Relaxed structures from a DFT study of these cases:
- P on Si's site with added H near the interface of SiO2 on Si(001)
- P on Si's site near the interface of SiO2 on Si(001)

They can include metastable forms and reference structures, such as a clean host or a free molecule. Learned potentials proposed many of the starting structures, and made any amorphous part.

A periodic cell (H7O86PSi165), relaxed in r2SCAN:
259
Lattice="12.1738 0 0 0 12.1738 0 -0.3008 0.1299 29.8115" pbc="T T T"
O 5.988 6.077 0.103
Si 9.372 11.258 0.108
O 3.824 1.398 0.207
Si 2.473 8.957 0.404
Si 2.275 0.932 0.536
O 10.435 10.099 0.469
Si 4.5 5.558 0.64
Si 11.738 7.686 0.622
Si 7.129 10.574 0.628
Si 5.3 1.933 0.699
Si 11.924 3.917 0.721
Si 7.475 6.625 0.673
Si 9.576 3.293 0.885
O 9.896 0.314 1.005
Si 2.339 10.991 1.678
Si 3.534 7.349 1.821
Si 6.13 0.091 1.92
Si 1.133 2.446 1.94
Si 7.221 8.599 1.93
Si 10.924 9.442 1.914
Si 8.434 4.976 2.029
Si 12.121 5.877 1.969
Si 4.838 3.746 2.073
Si 9.68 1.405 2.21
Si 4.191 11.571 3.142
Si 5.342 8.02 3.236
Si 0.53 10.427 3.157
Si 2.933 3.152 3.311
Si 1.78 6.651 3.252
Si 9.059 9.107 3.324
Si 7.823 0.703 3.425
Si 11.602 1.792 3.438
Si 6.665 4.298 3.403
Si 10.27 5.566 3.376
Si 1.142 8.561 4.534
Si 3.562 1.233 4.555
Si 6.015 6.191 4.636
Si 4.772 9.815 4.623
Si 10.904 3.69 4.679
Si 2.383 4.93 4.716
Si 9.677 7.356 4.748
Si 8.465 10.979 4.662
Si -0.031 12.122 4.715
Si 7.231 2.5 4.777
Si 1.795 0.623 6.011
Si 5.354 1.858 6
Si 0.542 4.318 6.04
Si 4.221 5.542 6.03
Si 7.828 6.747 6.047
Si 11.542 7.984 6.013
Si 2.946 9.171 5.962
Si 6.619 10.382 6
Si 10.281 11.574 6.045
Si 9.097 3.084 6.063
Si 6.015 0.05 7.348
Si 9.695 1.25 7.397
Si 1.16 2.469 7.364
Si 4.796 3.69 7.373
Si 8.468 4.912 7.393
Si -0.051 6.148 7.384
Si 3.586 7.369 7.365
Si 7.238 8.572 7.395
Si 10.899 9.769 7.412
Si 2.376 10.981 7.371
Si 7.842 0.653 8.72
Si 2.971 3.094 8.735
Si 6.641 4.274 8.723
Si 10.298 5.533 8.745
Si 1.774 6.741 8.739
Si 5.415 7.958 8.738
Si 4.202 11.616 8.708
Si 11.516 1.882 8.753
Si 9.071 9.152 8.774
Si 0.548 10.409 8.751
Si -0.058 0.066 10.114
Si 3.574 1.26 10.085
Si 7.246 2.467 10.102
Si 10.917 3.719 10.126
Si 2.392 4.917 10.107
Si 6.039 6.101 10.074
Si 9.678 7.309 10.141
Si 1.158 8.567 10.083
Si 4.84 9.82 10.054
Si 8.461 11.015 10.088
Si 5.399 1.861 11.441
Si 4.238 5.492 11.448
Si 3.014 9.209 11.358
Si 6.638 10.42 11.448
Si 1.758 0.667 11.482
Si 9.064 3.11 11.464
Si 0.6 4.297 11.501
Si 7.834 6.686 11.487
Si 11.525 7.946 11.471
Si 10.275 11.642 11.452
Si 3.745 7.432 12.66
Si 6.003 0.064 12.823
Si 9.676 1.303 12.824
Si 4.784 3.651 12.839
Si -0.104 6.09 12.845
Si 7.253 8.574 12.762
Si 10.85 9.784 12.765
Si 2.359 10.962 12.76
Si 1.163 2.472 12.902
Si 8.379 4.853 12.901
H 2.587 7.097 13.524
Si 5.455 8.011 14.127
Si 9.022 9.209 14.125
Si 0.528 10.291 14.077
Si 4.147 11.575 14.132
Si 7.825 0.758 14.167
Si 11.479 1.882 14.236
Si 10.271 5.482 14.174
Si 3.015 3.04 14.274
Si 6.538 4.22 14.275
P 0.927 6.389 14.846
Si 9.717 7.395 15.439
Si 8.359 11.071 15.44
Si -0.106 12.111 15.433
Si 5.968 6.178 15.464
Si 4.784 9.777 15.523
Si 3.569 1.119 15.639
Si 10.897 3.714 15.639
Si 0.981 8.511 15.599
Si 2.427 4.87 15.66
Si 7.13 2.398 15.755
Si 7.93 6.595 16.648
Si 10.255 11.432 16.748
Si 2.846 9.282 16.778
Si 6.426 10.924 16.786
Si 1.77 12.237 16.817
Si 8.873 3.557 16.896
Si 11.202 8.483 16.942
Si 5.521 1.05 17.009
Si 0.641 4.247 16.997
Si 4.283 5.606 16.982
O 8.283 5.073 17.14
O 2.309 10.751 17.239
O 10.639 9.955 17.353
H 4.746 4.339 17.629
O 0.45 5.663 17.776
H 10.03 0.198 17.878
O 7.829 7.627 17.91
O 0.93 3.187 18.206
O 3.07 8.403 18.155
O 6.865 10.156 18.185
O 1.312 0.631 18.274
O 9.218 3.106 18.435
O 11.347 7.804 18.415
Si 4.138 7.284 18.668
Si 7.016 8.672 18.825
Si 11.704 6.318 18.913
O 5.527 8.063 18.987
Si 1.56 1.999 19.085
O 10.341 5.476 19.056
Si 4.59 1.343 19.216
O 3.17 2.175 19.258
Si 9.656 4.13 19.623
O 4.321 12.013 19.811
O 3.697 6.695 20.138
O 5.601 2.139 20.206
O 0.404 6.356 20.249
O 7.828 8.804 20.213
O 0.777 1.899 20.499
O 10.765 3.384 20.496
O 8.378 4.59 20.47
H 2.118 11.002 20.578
O 6.048 5.704 20.812
O 7.983 1.48 21.091
O 8.678 11.147 21.114
Si 3.446 11.383 21.051
O 10.566 0.852 21.165
Si 11.523 2.167 21.21
H 2.388 7.993 21.158
Si 4.68 6.341 21.401
Si 6.529 2.029 21.527
Si 7.246 4.911 21.55
Si 8.102 9.697 21.536
Si 9.078 0.432 21.659
Si 0.529 6.948 21.734
O 4.182 10.086 21.679
O 1.734 8.016 21.863
O 11.313 7.673 22.101
O 3.326 0.344 22.204
O 6.694 3.511 22.156
O 5.039 7.69 22.204
O 3.973 5.233 22.339
O 6.698 9.812 22.314
O 9.181 9.056 22.534
O 5.841 1.06 22.639
Si 5.212 9.25 22.588
O 11.757 2.644 22.738
O 0.741 5.664 22.693
O 7.762 5.841 22.773
Si 4.315 1.125 23.21
O 3.878 2.675 23.179
O 9.971 4.595 23.209
O 8.99 0.502 23.276
Si 10.37 8.258 23.255
Si 3.853 4.221 23.598
Si 10.975 3.508 23.863
Si 8.942 5.661 23.867
O 9.707 7.057 24.127
Si 1.05 5.283 24.222
O 4.964 9.428 24.188
O 2.435 4.482 24.317
O 11.268 9.168 24.256
O 11.269 0.245 24.475
Si 9.811 0.929 24.592
O 4.227 0.439 24.68
O 10.041 2.521 24.734
O 5.023 4.503 24.69
O -0.116 4.293 24.774
O 1.672 12.001 24.967
O 1.112 6.645 25.073
O 4.805 7.049 25.123
O 8.374 5.109 25.266
Si 5.425 8.507 25.444
O 7.052 8.5 25.599
Si 0.198 12.173 25.617
Si 3.067 12.277 25.759
O 9.028 0.446 25.895
Si 4.934 5.62 25.861
Si 11.165 9.395 25.865
O 9.572 9.443 26.121
O -0.261 10.77 26.326
Si 1.101 7.379 26.509
O 2.249 8.521 26.508
O 0.299 1.338 26.568
Si 8.052 9.268 26.626
O 2.899 1.402 26.723
Si 7.74 5.074 26.743
O 11.852 8.15 26.664
O 3.293 11.007 26.728
O 3.657 5.279 26.77
O 6.268 5.739 26.754
O 7.428 10.751 26.828
O 4.809 8.976 26.87
O 7.456 3.549 27.18
Si 8.255 12.094 27.189
Si 3.316 9.481 27.252
Si 1.551 1.939 27.454
O 1.747 3.559 27.616
O 1.373 6.221 27.631
O 7.253 1.034 27.773
Si 2.47 5.017 27.825
O 8.726 5.876 27.755
O 8.149 8.467 28.025
Si 7.284 2.52 28.405
O 9.318 11.732 28.352
Si 8.738 7.153 28.788
O 3.028 9.388 28.844
O 1.275 1.216 28.881
H -0.155 4.284 29.122
O 5.895 2.633 29.245
H 6.04 10.487 29.197
O 8.567 2.799 29.342
O 3.169 5.151 29.282
O 10.271 7.431 29.312
O 0.677 8.468 29.807

A periodic cell (H7O86PSi165), relaxed in r2SCAN:
259
Lattice="12.1738 0 0 0 12.1738 0 -0.3008 0.1299 29.8115" pbc="T T T"
O 0.974 8.331 0.003
O 5.975 6.074 0.102
Si 9.366 11.257 0.105
O 3.816 1.393 0.213
Si 2.47 8.952 0.404
Si 2.265 0.928 0.536
O 10.422 10.093 0.472
Si 4.488 5.555 0.641
Si 11.735 7.683 0.632
Si 7.121 10.572 0.622
Si 5.295 1.925 0.697
Si 11.911 3.914 0.728
Si 7.465 6.62 0.668
Si 9.564 3.286 0.891
O 9.884 0.305 1.017
Si 2.328 10.986 1.678
Si 3.523 7.344 1.825
Si 6.118 0.082 1.922
Si 1.117 2.439 1.946
Si 7.207 8.594 1.926
Si 10.911 9.439 1.919
Si 8.415 4.968 2.032
Si 12.105 5.872 1.981
Si 4.827 3.739 2.071
Si 9.664 1.399 2.219
Si 4.176 11.565 3.145
Si 5.33 8.016 3.238
Si 0.517 10.425 3.16
Si 2.92 3.146 3.312
Si 1.767 6.646 3.258
Si 9.042 9.102 3.327
Si 7.805 0.694 3.433
Si 11.583 1.79 3.449
Si 6.646 4.288 3.412
Si 10.248 5.561 3.383
Si 1.124 8.556 4.539
Si 3.543 1.226 4.559
Si 5.993 6.185 4.64
Si 4.753 9.809 4.628
Si 10.873 3.687 4.693
Si 2.364 4.922 4.72
Si 8.441 10.968 4.67
Si 12.125 12.116 4.72
Si 7.202 2.485 4.79
Si 9.65 7.351 4.755
Si 1.777 0.616 6.016
Si 5.326 1.838 6.021
Si 0.519 4.313 6.044
Si 4.2 5.535 6.036
Si 11.52 7.978 6.015
Si 2.927 9.163 5.97
Si 6.593 10.374 6.013
Si 10.26 11.567 6.046
Si 9.06 3.082 6.079
Si 7.799 6.745 6.057
Si 9.665 1.24 7.398
Si 1.137 2.463 7.367
Si 4.772 3.684 7.38
Si 8.42 4.914 7.414
Si 12.097 6.142 7.387
Si 3.562 7.36 7.376
Si 7.2 8.564 7.413
Si 10.873 9.762 7.414
Si 2.353 10.972 7.378
Si 5.975 12.198 7.381
Si 7.813 0.65 8.726
Si 11.49 1.869 8.747
Si 2.953 3.083 8.736
Si 10.266 5.528 8.744
Si 1.747 6.734 8.745
Si 6.589 4.285 8.761
Si 5.379 7.945 8.77
Si 9.04 9.151 8.772
Si 0.522 10.404 8.752
Si 4.161 11.573 8.755
Si -0.085 0.06 10.114
Si 3.557 1.253 10.092
Si 7.229 2.471 10.107
Si 10.887 3.707 10.114
Si 2.366 4.905 10.107
Si 5.97 6.106 10.143
Si 9.631 7.304 10.134
Si 1.115 8.559 10.086
Si 4.772 9.763 10.129
Si 8.419 11.007 10.089
Si 5.392 1.859 11.438
Si 10.237 11.637 11.442
Si 1.737 0.665 11.475
Si 9.054 3.107 11.472
Si 0.573 4.277 11.477
Si 4.147 5.491 11.538
Si 7.807 6.687 11.505
Si 11.472 7.949 11.455
Si 2.919 9.149 11.459
Si 6.601 10.408 11.458
Si 5.994 0.068 12.818
Si 9.67 1.297 12.825
Si -0.045 6.112 12.803
Si 7.158 8.551 12.774
Si 10.796 9.781 12.757
Si 2.326 10.983 12.782
Si 1.177 2.478 12.895
Si 4.806 3.637 12.86
Si 8.434 4.874 12.916
Si 3.516 7.355 12.876
Si 8.959 9.201 14.119
Si 0.467 10.333 14.064
Si 4.15 11.592 14.127
Si 7.822 0.75 14.168
Si 11.491 1.887 14.217
Si 10.345 5.518 14.196
P 1.697 6.713 14.222
Si 5.363 8.006 14.193
Si 3.034 3.017 14.286
Si 6.567 4.245 14.3
Si 9.676 7.398 15.435
Si -0.085 12.147 15.443
Si 5.935 6.179 15.507
Si 1.037 8.559 15.516
Si 4.78 9.834 15.539
Si 8.367 11.07 15.451
Si 10.892 3.702 15.627
Si 2.468 4.93 15.564
Si 3.576 1.1 15.656
Si 7.135 2.396 15.753
H 3.455 7.599 16.227
Si 7.902 6.59 16.664
Si 10.29 11.42 16.724
Si 2.919 9.1 16.767
Si 6.439 10.937 16.786
Si 1.814 12.14 16.824
Si 8.865 3.557 16.894
Si 0.655 4.282 16.888
Si 11.237 8.427 16.854
Si 5.538 1.054 17.01
Si 4.193 5.737 16.997
O 8.273 5.067 17.143
O 10.754 9.931 17.23
O 2.306 10.646 17.187
H 4.601 4.41 17.611
O 0.424 5.698 17.649
H 10.046 0.108 17.911
O 7.82 7.628 17.918
O 1.066 3.197 18.035
O 6.864 10.155 18.181
O 1.358 0.612 18.256
O 3.051 8.516 18.338
O 9.229 3.107 18.428
O 11.384 7.813 18.357
Si 4.103 7.344 18.748
Si 7.011 8.678 18.84
Si 11.719 6.322 18.85
Si 1.605 2.015 19.003
O 10.354 5.483 18.989
O 5.535 8.07 19.047
Si 4.621 1.351 19.214
O 3.204 2.182 19.239
Si 9.662 4.157 19.596
O 4.356 12.022 19.814
O 5.625 2.149 20.209
O 0.413 6.319 20.19
O 3.698 6.727 20.222
O 7.852 8.822 20.211
O 0.779 1.985 20.396
O 8.394 4.633 20.445
O 10.77 3.432 20.484
H 2.155 11.002 20.583
O 6.064 5.712 20.821
O 10.597 0.883 21.123
O 8.008 1.475 21.072
H 2.406 7.983 21.126
O 8.735 11.149 21.114
Si 3.482 11.383 21.05
Si 11.546 2.206 21.16
Si 4.715 6.358 21.442
Si 6.561 2.03 21.522
Si 7.269 4.921 21.543
Si 8.139 9.705 21.535
Si 9.12 0.445 21.638
Si 0.547 6.932 21.676
O 4.226 10.093 21.689
O 1.7 8.053 21.778
O 6.742 3.512 22.148
O 11.317 7.614 22.076
O 3.363 0.346 22.206
O 5.104 7.7 22.244
O 6.743 9.837 22.329
O 4.025 5.244 22.382
O 9.215 9.042 22.521
O 5.878 1.065 22.641
O 0.819 5.662 22.645
Si 5.259 9.267 22.604
O 11.794 2.658 22.696
O 7.783 5.842 22.774
Si 4.352 1.124 23.213
O 3.916 2.674 23.194
O 9.984 4.585 23.196
Si 10.398 8.231 23.234
O 9.036 0.525 23.255
Si 3.892 4.217 23.622
Si 11.012 3.511 23.832
Si 8.963 5.652 23.866
O 9.732 7.045 24.126
Si 1.093 5.293 24.185
O 11.301 9.144 24.23
O 4.998 9.441 24.204
O 2.468 4.482 24.328
O 11.305 0.233 24.456
Si 9.854 0.931 24.578
O 4.261 0.436 24.685
O 10.104 2.519 24.724
O -0.082 4.313 24.731
O 5.057 4.491 24.722
O 1.145 6.657 25.035
O 1.707 11.991 24.959
O 4.819 7.048 25.133
O 8.396 5.1 25.267
Si 5.446 8.505 25.452
O 7.073 8.489 25.604
Si 0.23 12.158 25.601
Si 11.19 9.379 25.838
Si 3.097 12.269 25.758
O 9.067 0.451 25.884
Si 4.958 5.623 25.876
O 9.598 9.431 26.1
O -0.234 10.753 26.302
Si 1.124 7.372 26.481
O 2.271 8.514 26.504
O 0.323 1.321 26.556
O 11.872 8.136 26.643
Si 8.081 9.265 26.616
O 2.92 1.39 26.728
Si 7.759 5.075 26.743
O 3.316 11 26.731
O 3.686 5.274 26.79
O 6.295 5.757 26.764
O 7.462 10.752 26.81
O 4.829 8.968 26.883
O 7.46 3.554 27.186
Si 8.282 12.099 27.172
Si 3.333 9.473 27.254
Si 1.566 1.928 27.448
O 1.76 3.549 27.61
O 1.381 6.206 27.599
O 7.268 1.035 27.748
Si 2.478 5.009 27.818
O 8.747 5.873 27.757
O 8.175 8.473 28.022
Si 7.285 2.513 28.398
O 9.328 11.74 28.354
Si 8.743 7.152 28.787
O 3.028 9.38 28.845
O 1.274 1.214 28.878
H -0.16 4.282 29.131
O 5.893 2.611 29.239
H 6.03 10.487 29.192
O 8.56 2.788 29.347
O 3.151 5.15 29.289
O 10.272 7.425 29.323

A periodic cell (H7O86PSi165), relaxed in r2SCAN:
259
Lattice="12.1738 0 0 0 12.1738 0 -0.3008 0.1299 29.8115" pbc="T T T"
O 0.957 8.341 -0.001
O 5.962 6.088 0.097
Si 9.35 11.267 0.109
O 3.795 1.41 0.203
Si 2.452 8.966 0.401
Si 2.245 0.943 0.531
O 10.405 10.102 0.472
Si 4.475 5.569 0.636
Si 11.72 7.693 0.632
Si 7.104 10.584 0.622
Si 5.275 1.942 0.687
Si 11.895 3.93 0.723
Si 7.45 6.633 0.666
Si 9.548 3.302 0.886
O 9.873 0.319 1.013
Si 2.307 11.002 1.671
Si 3.507 7.357 1.82
Si 6.099 0.1 1.912
Si 1.102 2.456 1.94
Si 7.193 8.607 1.925
Si 10.896 9.449 1.919
Si 8.403 4.984 2.031
Si 12.091 5.884 1.983
Si 4.812 3.754 2.065
Si 9.65 1.414 2.213
Si 4.155 11.585 3.132
Si 5.314 8.03 3.233
Si 0.5 10.439 3.157
Si 2.905 3.165 3.305
Si 1.753 6.662 3.256
Si 9.026 9.113 3.326
Si 7.789 0.71 3.424
Si 11.567 1.808 3.443
Si 6.632 4.304 3.405
Si 10.234 5.575 3.385
Si 3.53 1.245 4.549
Si 1.109 8.572 4.537
Si 5.979 6.199 4.634
Si 4.729 9.829 4.612
Si 10.858 3.7 4.694
Si 2.35 4.939 4.718
Si 8.424 10.984 4.661
Si 12.11 12.134 4.713
Si 7.191 2.502 4.781
Si 9.636 7.365 4.758
Si 1.765 0.637 6.004
Si 5.315 1.861 6.01
Si 0.505 4.329 6.042
Si 4.188 5.553 6.033
Si 11.507 7.998 6.016
Si 2.914 9.181 5.965
Si 6.564 10.397 5.992
Si 10.243 11.586 6.037
Si 9.044 3.092 6.08
Si 7.782 6.757 6.054
Si 5.967 0.049 7.366
Si 9.653 1.25 7.402
Si 1.129 2.478 7.361
Si 4.762 3.701 7.375
Si 8.404 4.923 7.415
Si 12.081 6.158 7.386
Si 3.548 7.377 7.371
Si 7.162 8.587 7.384
Si 10.86 9.789 7.409
Si 2.344 10.998 7.366
Si 7.799 0.658 8.732
Si 11.483 1.887 8.743
Si 2.944 3.101 8.73
Si 10.248 5.546 8.743
Si 1.735 6.748 8.739
Si 8.993 9.187 8.729
Si 0.517 10.44 8.742
Si 4.157 11.604 8.736
Si 6.574 4.294 8.767
Si 5.364 7.956 8.767
Si -0.078 0.093 10.126
Si 3.558 1.276 10.088
Si 7.222 2.478 10.116
Si 10.892 3.722 10.111
Si 2.355 4.916 10.104
Si 9.558 7.348 10.075
Si 1.099 8.586 10.06
Si 4.766 9.796 10.101
Si 8.407 11.015 10.099
Si 5.944 6.109 10.152
Si 11.388 8.012 11.349
Si 2.924 9.173 11.415
Si 10.237 11.664 11.442
Si 1.75 0.723 11.494
Si 5.388 1.858 11.453
Si 9.059 3.12 11.463
Si 0.561 4.322 11.483
Si 7.787 6.69 11.503
Si 6.586 10.392 11.469
Si 4.123 5.495 11.552
Si -0.123 6.227 12.672
Si 10.786 9.803 12.743
Si 9.684 1.323 12.828
Si 3.418 7.372 12.837
Si 7.111 8.521 12.807
Si 2.32 10.994 12.751
Si 5.996 12.226 12.833
Si 1.21 2.545 12.94
Si 4.817 3.635 12.884
Si 8.458 4.88 12.911
P 1.551 6.806 14.021
Si 8.948 9.197 14.098
Si 0.466 10.391 14.055
Si 4.157 11.486 14.122
Si 7.841 0.745 14.168
Si 11.511 1.931 14.221
Si 10.382 5.545 14.16
Si 5.292 7.897 14.213
Si 6.615 4.213 14.29
Si 3.122 2.926 14.363
Si 9.718 7.418 15.407
Si 1.054 8.547 15.384
Si 8.381 11.057 15.439
Si -0.09 12.188 15.441
Si 5.995 6.104 15.546
Si 11.018 3.766 15.622
H 2.807 5.833 15.583
Si 4.803 9.746 15.563
Si 3.621 0.978 15.654
Si 7.201 2.389 15.767
Si 2.922 4.46 16.122
Si 7.976 6.596 16.654
Si 2.848 9.213 16.737
Si 10.304 11.407 16.721
Si 11.307 8.428 16.802
Si 6.467 10.915 16.796
Si 1.793 12.154 16.848
Si 8.974 3.573 16.886
Si 5.57 1.032 17.018
Si 0.788 4.202 17.029
O 8.376 5.081 17.133
O 10.819 9.926 17.203
O 2.239 10.634 17.288
Si 4.713 5.31 17.358
O 0.569 5.684 17.664
O 7.84 7.605 17.933
H 10.044 12.242 17.924
O 3.092 8.187 18.009
H 5.604 4.421 18.157
O 6.938 10.158 18.189
O 1.348 0.597 18.291
O 0.836 3.153 18.284
O 11.46 7.79 18.295
O 9.311 3.112 18.424
Si 4.219 7.215 18.683
Si 11.823 6.319 18.828
Si 7.043 8.675 18.837
O 10.476 5.452 18.995
O 5.529 8.131 18.991
Si 1.561 1.968 19.106
Si 4.596 1.347 19.207
O 3.174 2.186 19.23
Si 9.746 4.148 19.605
O 4.316 12.017 19.8
O 5.593 2.143 20.211
O 0.488 6.38 20.187
O 3.74 6.741 20.187
O 7.843 8.801 20.233
O 8.461 4.656 20.425
O 0.807 1.854 20.534
O 10.812 3.396 20.526
H 2.14 10.988 20.611
O 6.105 5.738 20.803
O 7.985 1.45 21.052
O 8.726 11.134 21.142
Si 3.471 11.384 21.061
O 10.578 0.858 21.163
Si 11.551 2.159 21.228
H 2.461 7.961 21.174
Si 4.743 6.362 21.425
Si 6.553 2.036 21.509
Si 7.317 4.935 21.511
Si 8.132 9.689 21.554
Si 9.093 0.437 21.657
Si 0.574 6.954 21.689
O 4.228 10.096 21.685
O 1.766 8.032 21.838
O 6.768 3.526 22.1
O 11.352 7.667 22.064
O 3.364 0.354 22.205
O 5.105 7.702 22.239
O 4.042 5.24 22.345
O 6.738 9.833 22.348
O 9.206 9.019 22.536
O 5.873 1.094 22.65
O 0.778 5.663 22.647
Si 5.251 9.268 22.61
O 11.786 2.622 22.76
O 7.815 5.848 22.755
Si 4.344 1.141 23.215
O 3.899 2.689 23.183
O 9.986 4.562 23.212
Si 10.415 8.236 23.235
O 8.995 0.557 23.271
Si 3.889 4.234 23.603
Si 11.008 3.501 23.875
Si 8.977 5.65 23.864
O 9.777 7.028 24.116
Si 1.077 5.306 24.186
O 11.298 9.16 24.237
O 4.976 9.444 24.205
O 2.467 4.516 24.303
O 11.27 0.228 24.464
Si 9.825 0.939 24.596
O 4.243 0.453 24.684
O 5.052 4.506 24.703
O 10.092 2.523 24.774
O -0.08 4.316 24.755
O 1.125 6.674 25.03
O 1.684 12.003 24.955
O 4.801 7.055 25.135
O 8.386 5.12 25.262
Si 5.428 8.511 25.456
O 7.056 8.497 25.601
Si 0.207 12.166 25.602
Si 11.175 9.39 25.845
Si 3.075 12.282 25.754
O 9.032 0.451 25.892
Si 4.945 5.627 25.87
O 9.58 9.441 26.094
O -0.248 10.763 26.312
O 0.301 1.334 26.55
Si 1.109 7.384 26.479
O 2.254 8.528 26.496
O 11.856 8.146 26.647
Si 8.064 9.271 26.615
O 2.897 1.401 26.724
Si 7.748 5.08 26.739
O 3.3 11.011 26.721
O 3.674 5.266 26.778
O 6.282 5.76 26.758
O 7.437 10.753 26.818
O 4.811 8.978 26.884
O 7.449 3.556 27.172
Si 8.253 12.102 27.183
Si 3.314 9.486 27.251
Si 1.544 1.94 27.445
O 1.741 3.56 27.606
O 1.374 6.217 27.59
O 7.242 1.04 27.758
Si 2.466 5.016 27.812
O 8.732 5.875 27.758
O 8.163 8.474 28.016
Si 7.265 2.526 28.395
O 9.307 11.745 28.356
Si 8.73 7.156 28.787
O 3.007 9.395 28.84
O 1.251 1.225 28.873
H -0.177 4.304 29.126
O 5.87 2.633 29.228
H 6.02 10.496 29.189
O 8.539 2.806 29.343
O 3.141 5.163 29.28
O 10.258 7.432 29.321
